Relaxed point defects in Sr4Cu2O7 (P21/c)

Each is one defect in a periodic cell, named by the atoms that it adds and removes. Nearby atoms may have rearranged, and its site needn't be the most stable one. Unless it was free, the lattice is the bulk crystal's, which may come from another functional.

One O vacancy (Cu16O55Sr32, charge +2), loosely relaxed in r2SCAN:
103
Lattice="0 10.897 0 -2.3989 5.4485 -9.8328 -13.4217 0 0.0065" pbc="T T T"
O -15.816 10.9 -9.815
O -11.324 9.483 -9.471
O -4.643 9.471 -9.467
O -11.339 14.899 -9.488
O -4.643 14.904 -9.473
Sr -11.325 6.72 -9.25
Sr -4.574 6.736 -9.238
Sr -11.311 12.196 -9.233
Sr -4.583 12.164 -9.247
Cu -2.916 9.512 -8.657
Cu -9.625 14.955 -8.673
Cu -2.917 14.95 -8.67
Cu -9.628 9.522 -8.637
O -7.861 9.431 -7.961
O -14.577 14.854 -7.962
O -7.856 14.855 -7.977
O -14.577 9.413 -7.947
Sr -14.773 6.676 -7.817
Sr -8.054 6.666 -7.844
Sr -14.769 12.123 -7.806
Sr -8.061 12.139 -7.803
O -10.102 8.099 -7.591
O -3.389 8.142 -7.579
O -10.094 13.585 -7.594
O -3.387 13.572 -7.601
O -10.284 5.409 -7.178
O -3.565 5.4 -7.153
O -10.273 10.863 -7.152
O -3.583 10.846 -7.134
Sr -12.328 3.949 -6.92
Sr -5.593 3.942 -6.931
Sr -12.33 9.422 -6.914
Sr -5.605 9.389 -6.925
O -12.508 6.705 -6.792
O -5.804 6.673 -6.805
O -12.508 12.14 -6.781
O -5.822 12.125 -6.763
Cu -10.745 6.803 -6.116
Cu -4.041 6.761 -6.078
Cu -10.745 12.232 -6.075
Cu -4.054 12.223 -6.064
Sr -9.089 3.991 -5.51
Sr -2.35 3.983 -5.516
Sr -2.362 9.433 -5.502
Sr -9.08 9.465 -5.485
O -9.045 6.728 -5.299
O -2.312 6.716 -5.279
O -9.016 12.184 -5.266
O -2.349 12.155 -5.241
O -4.563 2.735 -4.892
O -11.252 8.173 -4.913
O -11.262 13.62 -4.913
O -4.6 8.084 -4.839
O -13.488 4.181 -4.561
O -6.784 4.183 -4.562
O -13.502 9.617 -4.563
Sr -6.779 6.815 -4.451
O -6.8 9.508 -4.48
Sr -13.432 6.898 -4.329
Sr -6.736 12.336 -4.304
Sr -13.465 12.353 -4.317
Cu -11.767 4.126 -3.755
Cu -5.066 4.156 -3.76
Cu -11.785 9.575 -3.757
Cu -5.078 9.5 -3.743
O -9.995 4.23 -3.055
O -10.02 9.68 -3.051
O -3.312 4.232 -3.046
Sr -3.384 6.869 -2.963
O -3.363 9.541 -2.99
Sr -10.216 6.961 -2.899
Sr -10.24 12.414 -2.897
Sr -3.515 12.388 -2.898
O -12.232 5.497 -2.681
O -5.545 5.585 -2.682
O -12.261 10.941 -2.68
O -5.564 10.814 -2.626
O -12.44 2.769 -2.222
O -5.724 2.763 -2.242
O -12.433 8.215 -2.225
Sr -7.762 4.187 -2.021
Sr -1.032 4.211 -2.009
Sr -1.051 9.665 -2.014
Sr -7.845 9.753 -2.005
O -7.965 1.503 -1.861
O -1.266 1.49 -1.868
O -1.231 6.925 -1.859
O -7.817 7.124 -1.949
Cu -12.919 1.395 -1.155
Cu -12.895 6.84 -1.151
Cu -6.172 6.803 -1.207
Cu -6.206 1.405 -1.15
Sr -4.508 4.137 -0.589
Sr -11.234 4.179 -0.58
Sr -11.25 9.632 -0.576
O -4.508 7.051 -0.493
Sr -4.48 9.688 -0.542
O -4.484 1.453 -0.35
O -11.171 6.891 -0.35
O -11.201 1.445 -0.346
O -6.711 5.435 -0.021
O -6.71 10.892 -0.016
O -0.013 10.894 -0.003

One O vacancy (Cu16O55Sr32, charge +1, atomic moments summing to 0.9 μB), relaxed in r2SCAN:
103
Lattice="0 10.897 0 -2.3989 5.4485 -9.8328 -13.4217 0 0.0065" pbc="T T T"
O -15.816 10.899 -9.816
O -11.336 9.473 -9.489
O -4.642 9.472 -9.472
O -11.347 14.908 -9.487
O -4.641 14.915 -9.47
Sr -11.287 12.186 -9.251
Sr -4.586 12.181 -9.25
Sr -11.315 6.735 -9.229
Sr -4.582 6.737 -9.237
Cu -9.619 9.511 -8.67
Cu -2.915 9.507 -8.665
Cu -9.625 14.953 -8.678
Cu -2.916 14.951 -8.668
O -7.845 9.423 -7.971
O -14.576 14.853 -7.96
O -7.856 14.861 -7.972
O -14.576 9.409 -7.949
Sr -14.775 6.676 -7.813
Sr -8.074 6.677 -7.828
Sr -14.765 12.119 -7.808
Sr -8.064 12.134 -7.827
O -10.095 8.127 -7.595
O -3.391 8.14 -7.583
O -10.092 13.581 -7.605
O -3.384 13.573 -7.599
O -10.297 5.405 -7.155
O -10.272 10.861 -7.155
O -3.571 5.399 -7.147
O -3.583 10.848 -7.132
Sr -12.323 3.942 -6.925
Sr -5.603 3.935 -6.926
Sr -12.312 9.409 -6.928
Sr -5.609 9.384 -6.931
O -12.526 6.694 -6.782
O -5.807 6.672 -6.803
O -12.511 12.132 -6.78
O -5.822 12.118 -6.763
Cu -10.763 6.781 -6.085
Cu -4.045 6.761 -6.072
Cu -10.745 12.226 -6.075
Cu -4.055 12.218 -6.059
Sr -9.086 3.988 -5.513
Sr -2.356 3.983 -5.511
Sr -9.079 9.448 -5.506
Sr -2.36 9.431 -5.508
O -9.049 6.715 -5.285
O -2.313 6.718 -5.276
O -9.016 12.177 -5.267
O -2.344 12.154 -5.235
O -4.564 2.722 -4.894
O -11.254 8.181 -4.912
O -11.263 13.618 -4.911
O -4.596 8.083 -4.835
O -13.493 4.174 -4.56
O -6.789 4.183 -4.562
O -13.509 9.614 -4.561
O -6.792 9.518 -4.492
Sr -6.79 6.814 -4.434
Sr -13.431 6.897 -4.328
Sr -6.745 12.341 -4.305
Sr -13.458 12.353 -4.322
Cu -11.767 4.125 -3.757
Cu -5.066 4.151 -3.757
Cu -11.787 9.578 -3.758
Cu -5.073 9.507 -3.748
O -9.998 4.227 -3.052
O -10.024 9.691 -3.053
O -3.301 4.226 -3.045
O -3.354 9.552 -2.996
Sr -3.392 6.868 -2.946
Sr -10.206 6.97 -2.908
Sr -10.235 12.416 -2.898
Sr -3.522 12.394 -2.888
O -12.232 5.494 -2.681
O -5.538 5.574 -2.683
O -12.264 10.942 -2.68
O -5.562 10.817 -2.628
O -12.442 2.767 -2.222
O -5.726 2.762 -2.236
O -12.431 8.217 -2.221
Sr -7.759 4.209 -2.01
Sr -1.032 4.215 -2.007
O -7.836 7.152 -1.977
Sr -7.84 9.738 -2.003
Sr -1.047 9.661 -2.01
O -7.966 1.501 -1.861
O -1.269 1.488 -1.866
O -1.228 6.928 -1.86
Cu -6.167 6.834 -1.217
Cu -12.92 1.398 -1.149
Cu -6.206 1.403 -1.147
Cu -12.892 6.842 -1.148
Sr -11.229 4.176 -0.582
Sr -4.52 4.163 -0.589
Sr -11.25 9.626 -0.575
O -4.468 7.078 -0.501
Sr -4.488 9.668 -0.536
O -11.199 1.441 -0.344
O -4.482 1.448 -0.348
O -11.169 6.886 -0.349
O -6.706 5.436 -0.009
O -6.712 10.897 -0.008
O -0.012 10.895 0

One Sr vacancy (Cu16O56Sr31, charge -2), relaxed in r2SCAN:
103
Lattice="0 10.897 0 -2.3989 5.4485 -9.8328 -13.4217 0 0.0065" pbc="T T T"
O -9.121 5.463 -9.81
O -9.106 10.882 -9.815
O -11.333 9.439 -9.491
O -4.636 9.471 -9.493
O -11.34 14.894 -9.48
O -4.633 14.911 -9.496
Sr -4.593 6.708 -9.263
Sr -4.578 12.164 -9.252
Sr -11.317 6.73 -9.224
Sr -11.315 12.149 -9.226
Cu -9.616 9.492 -8.665
Cu -2.899 9.489 -8.683
Cu -9.617 14.943 -8.672
Cu -2.902 14.949 -8.701
O -14.514 9.337 -8.14
O -14.555 14.861 -7.984
O -7.841 9.401 -7.945
O -7.857 14.862 -7.945
Sr -14.8 6.736 -7.779
Sr -8.043 6.688 -7.805
Sr -8.043 12.088 -7.804
O -3.395 8.08 -7.68
Sr -14.805 12.012 -7.73
O -10.091 8.123 -7.597
O -10.081 13.561 -7.61
O -3.377 13.582 -7.63
O -3.574 5.417 -7.173
O -3.541 10.905 -7.218
O -10.309 5.397 -7.132
O -10.3 10.833 -7.128
Sr -12.338 3.94 -6.924
Sr -5.586 3.96 -6.935
Sr -12.387 9.401 -6.886
Sr -5.451 9.383 -6.861
O -12.53 6.705 -6.765
O -5.807 6.685 -6.797
O -12.514 12.136 -6.783
O -5.799 12.115 -6.781
Cu -10.763 6.774 -6.06
Cu -4.017 6.779 -6.061
Cu -10.757 12.215 -6.063
Cu -4.015 12.233 -6.088
Sr -9.08 3.995 -5.509
Sr -2.362 4.012 -5.525
Sr -9.05 9.435 -5.514
O -9.038 6.715 -5.261
O -9.03 12.171 -5.26
O -2.299 12.354 -5.29
O -2.355 6.566 -5.21
O -11.249 8.171 -4.911
O -11.26 13.62 -4.916
O -4.61 13.622 -4.928
O -4.665 8.032 -4.825
O -13.492 4.169 -4.588
O -6.8 4.179 -4.553
O -6.761 9.629 -4.582
O -13.378 9.686 -4.546
Sr -6.754 6.873 -4.306
Sr -13.529 7.024 -4.341
Sr -13.475 12.3 -4.337
Sr -6.732 12.325 -4.336
Cu -11.785 4.14 -3.784
Cu -5.028 9.546 -3.751
Cu -11.713 9.593 -3.757
Cu -5.065 4.112 -3.748
O -10.01 4.232 -3.064
O -3.308 4.162 -3.032
O -9.95 9.65 -3.043
Sr -3.496 12.365 -2.955
Sr -10.232 6.958 -2.898
Sr -3.495 6.981 -2.929
O -3.359 9.601 -2.892
Sr -10.216 12.415 -2.897
O -12.272 5.528 -2.74
O -5.524 5.48 -2.661
O -5.527 10.938 -2.704
O -12.194 10.954 -2.679
O -12.443 2.778 -2.231
O -5.731 2.762 -2.223
O -12.435 8.233 -2.217
O -5.765 8.215 -2.196
Sr -1.059 9.686 -2.109
Sr -7.756 4.222 -2.008
Sr -1.048 4.234 -2.041
Sr -7.749 9.687 -2.013
O -7.971 1.495 -1.854
O -1.254 1.487 -1.892
O -1.246 6.959 -1.877
O -7.983 6.912 -1.843
Cu -12.907 1.4 -1.158
Cu -6.205 1.402 -1.144
Cu -6.215 6.839 -1.134
Cu -12.908 6.855 -1.15
Sr -11.228 4.186 -0.614
Sr -4.506 4.164 -0.575
Sr -11.242 9.635 -0.581
Sr -4.517 9.616 -0.593
O -11.175 1.43 -0.364
O -11.18 6.873 -0.353
O -4.489 1.448 -0.339
O -4.496 6.897 -0.316
O -0.015 5.444 -0.043
O -13.426 10.903 -0.023

One Sr vacancy (Cu16O56Sr31, charge -1, atomic moments summing to 0.9 μB), loosely relaxed in r2SCAN:
103
Lattice="0 10.897 0 -2.3989 5.4485 -9.8328 -13.4217 0 0.0065" pbc="T T T"
O -9.118 5.462 -9.813
O -9.104 10.882 -9.815
O -11.334 9.441 -9.487
O -4.625 9.471 -9.479
O -11.336 14.894 -9.479
O -4.629 14.901 -9.487
Sr -4.613 6.68 -9.286
Sr -11.303 6.732 -9.227
Sr -11.305 12.153 -9.227
Sr -4.592 12.168 -9.249
Cu -9.616 9.494 -8.663
Cu -2.895 9.505 -8.664
Cu -9.615 14.945 -8.671
Cu -2.906 14.956 -8.69
O -14.524 9.337 -8.132
O -14.563 14.867 -7.979
O -7.841 9.398 -7.943
O -7.855 14.857 -7.946
Sr -14.785 6.734 -7.798
Sr -8.05 6.683 -7.812
Sr -8.042 12.087 -7.808
O -3.426 8.076 -7.697
Sr -14.796 12.029 -7.736
O -10.089 8.125 -7.594
O -10.076 13.562 -7.609
O -3.382 13.59 -7.615
O -3.571 5.421 -7.183
O -3.539 10.913 -7.216
O -10.305 5.398 -7.134
O -10.297 10.835 -7.13
Sr -12.324 3.937 -6.931
Sr -5.601 3.963 -6.928
Sr -12.376 9.397 -6.89
Sr -5.475 9.404 -6.856
O -12.531 6.698 -6.768
O -5.801 6.691 -6.802
O -12.514 12.132 -6.782
O -5.79 12.119 -6.777
Cu -10.762 6.775 -6.064
Cu -4.017 6.796 -6.083
Cu -10.753 12.218 -6.067
Cu -4.018 12.235 -6.084
Sr -9.078 3.999 -5.514
Sr -2.369 4.01 -5.517
Sr -9.049 9.437 -5.513
O -9.039 6.72 -5.264
O -9.027 12.173 -5.263
O -2.31 12.355 -5.291
O -2.369 6.583 -5.226
O -11.255 8.171 -4.909
O -11.261 13.622 -4.916
O -4.606 13.616 -4.927
O -4.659 8.032 -4.831
O -13.497 4.166 -4.585
O -6.794 4.176 -4.554
O -6.75 9.62 -4.583
O -13.377 9.679 -4.538
Sr -6.759 6.867 -4.301
Sr -13.514 7.02 -4.345
Sr -13.466 12.307 -4.338
Sr -6.734 12.32 -4.332
Cu -11.787 4.136 -3.779
Cu -5.023 9.545 -3.75
Cu -5.063 4.113 -3.748
Cu -11.715 9.583 -3.743
O -10.015 4.23 -3.063
O -3.306 4.167 -3.037
O -9.955 9.647 -3.038
Sr -10.222 6.952 -2.901
Sr -3.505 6.98 -2.91
O -3.359 9.601 -2.893
Sr -10.205 12.411 -2.903
Sr -3.503 12.36 -2.941
O -12.275 5.525 -2.736
O -5.523 5.477 -2.66
O -5.531 10.933 -2.706
O -12.199 10.951 -2.672
O -12.441 2.775 -2.236
O -5.729 2.76 -2.227
O -12.431 8.236 -2.217
O -5.764 8.21 -2.2
Sr -1.07 9.689 -2.105
Sr -7.754 4.222 -2.001
Sr -1.05 4.233 -2.047
Sr -7.75 9.684 -2.008
O -7.967 1.494 -1.86
O -1.251 1.491 -1.889
O -1.244 6.961 -1.874
O -7.978 6.909 -1.846
Cu -12.905 1.395 -1.164
Cu -12.908 6.849 -1.157
Cu -6.204 1.398 -1.149
Cu -6.213 6.834 -1.137
Sr -11.219 4.181 -0.618
Sr -4.516 4.17 -0.572
Sr -11.229 9.635 -0.576
Sr -4.523 9.618 -0.59
O -11.18 1.432 -0.362
O -4.489 1.451 -0.347
O -11.191 6.869 -0.348
O -4.494 6.899 -0.321
O -0.02 5.442 -0.033
O -0.005 10.899 -0.028

One Cu vacancy (Cu15O56Sr32, charge -1, atomic moments summing to 1.8 μB), loosely relaxed in r2SCAN:
103
Lattice="0 10.897 0 -2.3989 5.4485 -9.8328 -13.4217 0 0.0065" pbc="T T T"
O -2.405 10.915 -9.815
O -11.351 9.475 -9.492
O -4.621 9.457 -9.488
O -11.366 14.898 -9.471
O -4.647 14.904 -9.465
Sr -11.327 6.719 -9.245
Sr -4.61 6.716 -9.182
Sr -11.301 12.171 -9.235
Sr -4.605 12.172 -9.231
Cu -9.63 9.507 -8.685
Cu -2.901 9.502 -8.686
Cu -9.635 14.933 -8.69
Cu -2.933 14.972 -8.635
O -14.564 9.416 -7.963
O -7.868 9.402 -7.974
O -7.873 14.84 -7.992
Sr -8.149 6.667 -7.894
O -14.58 14.865 -7.929
Sr -14.813 6.674 -7.751
Sr -14.788 12.114 -7.77
Sr -8.051 12.115 -7.819
O -10.125 8.143 -7.613
O -3.361 8.133 -7.638
O -10.096 13.573 -7.6
O -3.398 13.584 -7.582
O -3.57 5.402 -7.197
O -10.303 5.396 -7.143
O -3.583 10.849 -7.13
O -10.288 10.855 -7.14
O -6.023 6.615 -6.958
Sr -12.325 3.941 -6.91
Sr -5.623 3.993 -6.917
Sr -5.557 9.265 -6.92
Sr -12.317 9.4 -6.92
O -12.506 6.697 -6.765
O -12.525 12.133 -6.762
O -5.812 12.15 -6.778
Cu -10.745 6.775 -6.066
Cu -10.757 12.22 -6.061
Cu -4.048 12.231 -6.069
Sr -9.068 3.998 -5.516
Sr -2.376 4.062 -5.479
Sr -2.404 9.339 -5.524
Sr -9.055 9.443 -5.525
O -9.023 6.708 -5.264
O -9.032 12.172 -5.261
O -2.325 12.195 -5.264
O -2.055 6.7 -5.197
O -11.262 2.725 -4.908
O -4.553 2.73 -4.907
O -11.211 8.198 -4.915
O -4.55 8.229 -4.888
O -6.785 4.169 -4.57
O -13.48 9.617 -4.566
O -6.783 9.588 -4.593
O -13.483 4.163 -4.537
Sr -6.648 6.885 -4.435
Sr -13.337 6.908 -4.281
Sr -13.475 12.349 -4.31
Sr -6.737 12.345 -4.328
Cu -5.065 4.118 -3.752
Cu -11.762 9.583 -3.761
Cu -5.057 9.572 -3.773
Cu -11.761 4.114 -3.742
O -9.996 4.206 -3.053
O -3.286 9.655 -3.051
O -3.297 4.219 -3.044
Sr -3.492 6.952 -2.994
O -10.003 9.68 -3.046
Sr -10.182 6.962 -2.897
Sr -10.216 12.398 -2.894
Sr -3.514 12.389 -2.893
O -5.532 5.504 -2.702
O -12.246 10.944 -2.682
O -5.542 10.948 -2.706
O -12.208 5.475 -2.642
O -12.447 2.767 -2.203
O -5.743 2.789 -2.212
O -12.418 8.222 -2.205
O -5.723 8.213 -2.236
Sr -7.755 4.244 -2.022
Sr -1.044 4.233 -2.004
Sr -7.743 9.668 -2.043
Sr -1.048 9.671 -2.017
O -7.988 1.516 -1.854
O -1.258 1.484 -1.856
O -7.966 6.951 -1.853
O -1.24 6.951 -1.854
Cu -6.221 1.41 -1.152
Cu -6.195 6.848 -1.163
Cu -12.924 1.4 -1.127
Cu -12.904 6.858 -1.129
Sr -11.234 4.175 -0.569
Sr -4.514 4.187 -0.586
Sr -11.239 9.633 -0.571
Sr -4.526 9.626 -0.617
O -4.497 1.447 -0.353
O -11.199 1.442 -0.328
O -11.188 6.898 -0.318
O -4.477 6.89 -0.348
O -6.71 5.451 0.002
O -13.417 10.867 -0.006
O -6.741 10.868 -0.038

One Cu vacancy (Cu15O56Sr32, charge -2, atomic moments summing to 0.9 μB), loosely relaxed in r2SCAN:
103
Lattice="0 10.897 0 -2.3989 5.4485 -9.8328 -13.4217 0 0.0065" pbc="T T T"
O -2.403 10.921 -9.81
O -11.362 9.484 -9.497
O -4.627 9.467 -9.491
O -11.371 14.902 -9.469
O -4.638 14.877 -9.492
Sr -11.328 6.721 -9.236
Sr -11.296 12.179 -9.236
Sr -4.609 12.172 -9.226
Sr -4.645 6.692 -9.125
Cu -9.641 9.515 -8.688
Cu -2.906 9.505 -8.685
Cu -9.635 14.929 -8.696
Cu -2.919 14.946 -8.658
O -14.565 9.419 -7.964
O -7.88 9.419 -7.982
O -7.877 14.826 -8.004
Sr -8.147 6.675 -7.901
O -14.564 14.835 -7.944
Sr -14.795 12.106 -7.755
Sr -8.046 12.118 -7.824
Sr -14.835 6.663 -7.68
O -3.363 8.13 -7.649
O -10.14 8.158 -7.608
O -10.095 13.573 -7.6
O -3.392 13.57 -7.593
O -3.54 5.349 -7.252
O -10.308 5.393 -7.141
O -3.588 10.836 -7.114
O -10.292 10.858 -7.139
O -6.067 6.621 -6.953
Sr -12.324 3.94 -6.908
Sr -5.625 4.06 -6.919
Sr -5.57 9.202 -6.914
Sr -12.323 9.394 -6.911
O -12.5 6.695 -6.771
O -12.524 12.135 -6.759
O -5.812 12.158 -6.776
Cu -10.748 6.776 -6.065
Cu -10.756 12.22 -6.057
Cu -4.046 12.234 -6.07
Sr -9.063 4.01 -5.52
Sr -2.373 4.133 -5.463
Sr -2.404 9.261 -5.513
Sr -9.048 9.439 -5.533
O -9.029 12.173 -5.26
O -2.323 12.205 -5.261
O -9.041 6.698 -5.245
O -2.022 6.711 -5.165
O -11.255 2.726 -4.906
O -4.547 2.741 -4.913
O -11.198 8.216 -4.925
O -4.563 8.256 -4.878
O -6.789 4.155 -4.562
O -13.47 9.636 -4.568
O -6.798 9.611 -4.583
O -13.471 4.153 -4.531
Sr -6.624 6.88 -4.508
Sr -13.339 6.9 -4.284
Sr -6.729 12.348 -4.333
Sr -13.48 12.351 -4.304
Cu -5.065 4.116 -3.75
Cu -11.758 9.588 -3.761
Cu -5.066 9.589 -3.768
Cu -11.754 4.11 -3.735
O -9.988 4.206 -3.052
Sr -3.457 6.951 -3.071
O -3.3 4.21 -3.03
O -9.998 9.686 -3.043
O -3.29 9.673 -3.041
Sr -10.182 6.968 -2.897
Sr -10.219 12.405 -2.89
Sr -3.515 12.393 -2.891
O -5.528 5.514 -2.715
O -12.242 10.949 -2.683
O -5.545 10.968 -2.701
O -12.202 5.462 -2.621
O -12.452 2.766 -2.192
O -5.75 2.797 -2.207
O -12.411 8.225 -2.199
O -5.718 8.217 -2.244
Sr -7.737 9.662 -2.056
Sr -1.043 4.239 -2.003
Sr -7.753 4.253 -2.028
Sr -1.048 9.664 -2.025
O -7.999 1.524 -1.849
O -1.261 1.478 -1.85
O -7.97 6.958 -1.848
O -1.234 6.95 -1.836
Cu -6.228 1.414 -1.151
Cu -6.19 6.849 -1.174
Cu -12.926 1.396 -1.119
Cu -12.898 6.861 -1.12
Sr -11.243 4.168 -0.564
Sr -4.518 4.188 -0.591
Sr -11.238 9.633 -0.568
Sr -4.521 9.621 -0.626
O -4.505 1.45 -0.362
O -11.196 1.433 -0.323
O -11.179 6.888 -0.312
O -4.477 6.888 -0.35
O -6.746 10.847 -0.061
O -6.714 5.455 -0.004
O -13.41 10.854 -0.015

One interstitial O atom (Cu16O57Sr32, charge -2), loosely relaxed in r2SCAN:
105
Lattice="0 10.897 0 -2.3989 5.4485 -9.8328 -13.4217 0 0.0065" pbc="T T T"
O -2.418 5.472 -9.816
O -4.391 14.577 -9.719
O -11.357 9.455 -9.496
O -4.63 9.457 -9.488
O -11.419 14.949 -9.526
Sr -11.327 12.15 -9.253
Sr -11.291 6.697 -9.248
Sr -4.629 6.726 -9.208
Sr -4.58 12.145 -9.247
Cu -9.629 9.495 -8.68
Cu -2.902 9.493 -8.679
Cu -9.694 14.909 -8.688
Cu -2.865 14.892 -8.718
O -6.239 5.341 -8.461
O -14.551 9.402 -7.972
O -7.861 9.422 -7.961
O -8.02 14.645 -7.97
O -14.541 14.878 -7.943
Sr -14.799 6.647 -7.794
Sr -7.999 6.651 -7.837
Sr -14.768 12.114 -7.813
Sr -8.093 12.103 -7.813
O -10.113 8.13 -7.604
O -3.369 8.148 -7.577
O -10.195 13.533 -7.619
O -3.347 13.563 -7.592
O -10.284 5.388 -7.148
O -3.597 5.433 -7.083
O -10.306 10.822 -7.129
O -3.553 10.854 -7.143
Sr -12.32 3.947 -6.934
Sr -5.589 3.886 -6.913
Sr -12.312 9.37 -6.935
Sr -5.592 9.422 -6.915
O -12.522 6.672 -6.777
O -12.547 12.103 -6.759
O -5.812 12.113 -6.758
O -5.772 6.948 -6.552
Cu -10.749 6.766 -6.073
Cu -10.778 12.196 -6.057
Cu -4.032 12.219 -6.061
Cu -4.011 6.843 -5.995
Sr -9.074 3.98 -5.54
Sr -2.373 4.014 -5.515
Sr -9.062 9.427 -5.518
Sr -2.334 9.476 -5.502
O -9.045 12.155 -5.259
O -2.296 12.179 -5.27
O -9.035 6.713 -5.243
O -2.264 6.738 -5.249
O -11.255 8.173 -4.916
O -11.268 13.618 -4.921
O -4.526 13.575 -4.854
O -4.395 8.243 -4.823
O -13.5 4.162 -4.564
O -6.794 4.178 -4.597
O -13.476 9.621 -4.588
O -6.772 9.619 -4.562
Sr -13.442 6.887 -4.322
Sr -6.745 6.947 -4.295
Sr -13.458 12.356 -4.315
Sr -6.758 12.359 -4.325
Cu -11.77 4.116 -3.765
Cu -5.067 4.145 -3.785
Cu -11.761 9.574 -3.771
Cu -5.054 9.613 -3.733
O -10.006 4.202 -3.066
O -3.298 4.249 -3.059
O -9.998 9.655 -3.063
O -3.289 9.757 -3.021
Sr -10.216 6.962 -2.903
Sr -3.496 6.974 -2.857
Sr -10.224 12.393 -2.905
Sr -3.523 12.418 -2.874
O -12.224 5.485 -2.688
O -5.539 5.524 -2.712
O -12.238 10.941 -2.691
O -5.563 10.978 -2.676
O -5.83 2.827 -2.298
O -12.444 2.768 -2.219
O -12.44 8.206 -2.238
O -5.728 8.237 -2.204
Sr -1.032 9.689 -2.055
Sr -1.054 4.219 -2.02
Sr -7.785 4.258 -2.029
Sr -7.753 9.703 -1.981
O -8.034 1.476 -1.874
O -1.25 1.484 -1.887
O -1.229 6.852 -1.934
O -7.981 6.961 -1.849
Cu -6.246 1.458 -1.196
Cu -12.913 6.831 -1.167
Cu -12.919 1.398 -1.146
Cu -6.203 6.86 -1.143
Sr -11.233 4.161 -0.589
Sr -4.538 4.184 -0.621
Sr -11.249 9.637 -0.593
O -4.535 1.665 -0.509
Sr -4.479 9.674 -0.527
O -11.199 1.447 -0.335
O -11.198 6.896 -0.344
O -4.477 6.864 -0.342
O -6.705 0.024 0.003
O -13.404 5.437 -0.004
O -6.738 5.447 -0.01

One interstitial O atom (Cu16O57Sr32, charge -1, atomic moments summing to 0.9 μB), loosely relaxed in r2SCAN:
105
Lattice="0 10.897 0 -2.3989 5.4485 -9.8328 -13.4217 0 0.0065" pbc="T T T"
O -9.085 5.467 -9.802
O -4.472 14.662 -9.647
O -11.359 9.463 -9.502
O -4.625 9.464 -9.487
O -11.387 14.946 -9.514
Sr -11.302 6.705 -9.252
Sr -4.519 6.815 -9.297
Sr -11.325 12.149 -9.263
Sr -4.579 12.155 -9.253
Cu -9.644 9.5 -8.682
Cu -2.896 9.505 -8.674
Cu -9.673 14.906 -8.69
Cu -2.883 14.91 -8.704
O -6.152 5.577 -8.313
O -14.555 9.411 -7.969
O -7.876 9.404 -7.962
O -7.986 14.616 -7.974
O -14.549 14.868 -7.955
Sr -14.782 6.65 -7.805
Sr -8.088 6.717 -7.813
Sr -14.769 12.117 -7.815
Sr -8.089 12.098 -7.813
O -10.152 8.152 -7.6
O -3.358 8.152 -7.576
O -10.2 13.545 -7.627
O -3.356 13.565 -7.595
O -10.288 5.397 -7.145
O -3.555 5.42 -7.097
O -10.309 10.838 -7.136
O -3.56 10.849 -7.142
Sr -12.324 3.948 -6.933
Sr -5.595 3.853 -6.919
Sr -12.325 9.383 -6.928
Sr -5.598 9.404 -6.917
O -12.527 6.669 -6.771
O -12.544 12.108 -6.759
O -5.809 12.087 -6.763
O -5.766 6.847 -6.594
Cu -10.761 6.767 -6.068
Cu -10.778 12.208 -6.064
Cu -4.037 12.211 -6.063
Cu -3.997 6.808 -6.016
Sr -9.071 3.976 -5.543
Sr -2.37 3.994 -5.508
Sr -9.076 9.438 -5.504
Sr -2.354 9.465 -5.494
O -9.037 6.725 -5.257
O -9.048 12.159 -5.265
O -2.307 12.173 -5.274
O -2.28 6.745 -5.247
O -11.266 8.165 -4.911
O -4.484 8.205 -4.862
O -11.269 13.621 -4.921
O -4.538 13.582 -4.872
O -13.499 4.162 -4.563
O -6.788 4.179 -4.592
O -13.486 9.614 -4.577
O -6.785 9.606 -4.551
Sr -13.449 6.891 -4.317
Sr -6.75 6.935 -4.29
Sr -13.462 12.342 -4.318
Sr -6.757 12.345 -4.336
Cu -11.771 4.12 -3.767
Cu -5.066 4.14 -3.784
Cu -11.768 9.569 -3.768
Cu -5.059 9.587 -3.731
O -10.009 4.209 -3.068
O -3.303 4.235 -3.059
O -10.006 9.654 -3.06
O -3.292 9.719 -3.04
Sr -10.213 6.961 -2.905
Sr -3.506 6.982 -2.859
Sr -10.222 12.39 -2.908
Sr -3.516 12.4 -2.902
O -12.229 5.486 -2.688
O -5.537 5.513 -2.707
O -12.237 10.935 -2.692
O -5.554 10.961 -2.68
O -5.814 2.806 -2.293
O -12.439 2.768 -2.228
O -12.441 8.208 -2.234
O -5.699 8.254 -2.165
Sr -1.049 4.23 -2.029
Sr -7.781 4.252 -2.031
Sr -7.751 9.689 -1.994
Sr -1.042 9.676 -2.04
O -8.02 1.464 -1.873
O -1.237 1.479 -1.914
O -1.236 6.88 -1.912
O -7.959 6.968 -1.86
Cu -12.905 1.389 -1.165
Cu -6.238 1.433 -1.206
Cu -12.912 6.836 -1.164
Cu -6.188 6.858 -1.136
Sr -11.238 4.161 -0.59
Sr -4.539 4.173 -0.618
Sr -11.239 9.627 -0.595
O -4.529 1.6 -0.515
Sr -4.48 9.719 -0.469
O -11.196 6.895 -0.351
O -11.195 1.446 -0.343
O -4.468 6.843 -0.34
O -13.42 0.004 0.004
O -13.408 5.44 -0.005
O -6.737 5.441 -0.015
